Relaxed structures: Amm2 BaTiO3(100) on Fm-3m PbS(100)

1 cell of BaTiO3(100) on 1 of PbS(100), with [01-1] along [011]; the film is strained by +4.9% and +4.6% in the plane and −2.9% along its normal. The learned potential PET-MAD placed the film on the substrate, for up to three pairs of terminations. DFT then relaxed up to 6 Å on each side of the interface, with the rest of the substrate held and the rest of the film rigid, and the same atoms of each slab alone.

The interface (5 Ba, 15 O, 8 Pb, 8 S and 5 Ti atoms), relaxed in r2SCAN+rVV10:
41
Lattice="4.2033 0 0 0 4.2033 0 0 0 53.76" pbc="T T F"
S 0.006 0.008 6.74
Pb 2.106 2.104 6.694
S 2.107 2.099 9.471
Pb 0.003 4.201 9.515
S 0 0 12.624
Pb 2.102 2.102 12.624
Pb 0 0 15.596
S 2.102 2.102 15.596
S 0 0 18.568
Pb 2.102 2.102 18.568
Pb 0 0 21.541
S 2.102 2.102 21.541
Pb 2.093 2.105 24.494
S 0.014 4.183 24.593
S 2.167 2.022 27.327
Pb 4.162 0.029 27.602
O 0.112 2.101 29.792
Ti 1.91 2.276 29.829
O 2.085 4.074 29.793
Ba 4.097 0.086 31.661
O 2.156 2.031 31.706
O 0.095 2.118 33.627
Ti 1.913 2.271 33.636
O 2.065 4.09 33.627
Ba 4.099 0.084 35.551
O 2.149 2.041 35.552
O 0.094 2.093 37.48
Ti 1.919 2.27 37.478
O 2.043 4.088 37.48
Ba 4.099 0.084 39.408
O 2.149 2.041 39.409
O 0.094 2.093 41.337
Ti 1.919 2.27 41.336
O 2.043 4.088 41.337
Ba 4.092 0.09 43.238
O 2.154 2.035 43.251
O 0.068 2.129 45.208
Ti 1.923 2.259 45.224
O 2.052 4.118 45.209
Ba 4.067 0.123 46.976
O 2.165 2.016 47.06

The strained slab of Amm2 BaTiO3(100) alone (5 Ba, 15 O and 5 Ti atoms), relaxed in r2SCAN+rVV10:
25
Lattice="4.2033 0 0 0 4.2033 0 0 0 30.72" pbc="T T F"
O 0.156 2.068 6.725
O 2.114 4.026 6.725
Ti 1.93 2.252 6.826
Ba 4.113 0.069 8.533
O 2.147 2.035 8.648
O 0.093 2.115 10.574
Ti 1.905 2.276 10.593
O 2.064 4.088 10.574
Ba 4.094 0.085 12.495
O 2.143 2.043 12.496
O 0.089 2.094 14.424
Ti 1.914 2.271 14.422
O 2.038 4.09 14.424
Ba 4.094 0.085 16.353
O 2.143 2.043 16.354
O 0.089 2.094 18.282
Ti 1.914 2.271 18.28
O 2.038 4.09 18.281
Ba 4.087 0.091 20.182
O 2.149 2.037 20.195
O 0.062 2.131 22.152
Ti 1.918 2.261 22.168
O 2.047 4.119 22.153
Ba 4.062 0.125 23.92
O 2.16 2.018 24.005

The interface (5 Ba, 15 O, 8 Pb, 8 S and 5 Ti atoms), relaxed in r2SCAN+rVV10:
41
Lattice="4.2033 0 0 0 4.2033 0 0 0 56" pbc="T T F"
Pb 2.106 2.104 7.507
S 0.006 0.008 7.553
S 2.107 2.099 10.284
Pb 0.003 4.201 10.328
S 0 0 13.437
Pb 2.102 2.102 13.437
Pb 0 0 16.409
S 2.102 2.102 16.409
S 0 0 19.381
Pb 2.102 2.102 19.381
Pb 0 0 22.353
S 2.102 2.102 22.353
Pb 2.099 2.097 25.333
S 4.2 4.201 25.424
S 2.087 2.122 28.191
Pb 0.017 4.166 28.376
O 0.101 4.067 31.145
Ba 2.054 2.114 31.279
Ti 4.086 0.081 33.028
O 0.011 1.929 33.055
O 2.239 4.154 33.055
Ba 2.055 2.11 35.012
O 0.11 4.062 34.988
Ti 4.082 0.091 36.907
O 0.002 1.909 36.909
O 2.257 4.117 36.909
Ba 2.058 2.108 38.838
O 0.107 4.065 38.839
Ti 4.082 0.091 40.765
O 0.002 1.909 40.766
O 2.257 4.117 40.767
Ba 2.058 2.108 42.695
O 0.107 4.065 42.696
Ti 4.071 0.096 44.6
O 0.03 1.905 44.616
O 2.266 4.137 44.616
O 0.108 4.06 46.539
Ba 2.07 2.097 46.66
Ti 4.096 0.075 48.369
O 0.073 1.848 48.475
O 2.325 4.096 48.474

The strained slab of Amm2 BaTiO3(100) alone (5 Ba, 15 O and 5 Ti atoms), relaxed in r2SCAN+rVV10:
25
Lattice="4.2033 0 0 0 4.2033 0 0 0 30.72" pbc="T T F"
O 0.123 4.045 6.71
Ba 2.025 2.136 6.798
Ti 4.089 0.075 8.548
O 0.014 1.934 8.567
O 2.232 4.149 8.567
Ba 2.055 2.108 10.548
O 0.112 4.059 10.522
Ti 4.083 0.088 12.438
O 0.004 1.906 12.439
O 2.258 4.114 12.44
Ba 2.059 2.105 14.368
O 0.109 4.062 14.369
Ti 4.083 0.088 16.295
O 0.004 1.906 16.297
O 2.258 4.114 16.297
Ba 2.059 2.105 18.226
O 0.109 4.062 18.226
Ti 4.073 0.093 20.13
O 0.031 1.902 20.146
O 2.267 4.134 20.146
O 0.11 4.057 22.07
Ba 2.072 2.094 22.191
Ti 4.097 0.072 23.9
O 0.075 1.845 24.006
O 2.327 4.093 24.004
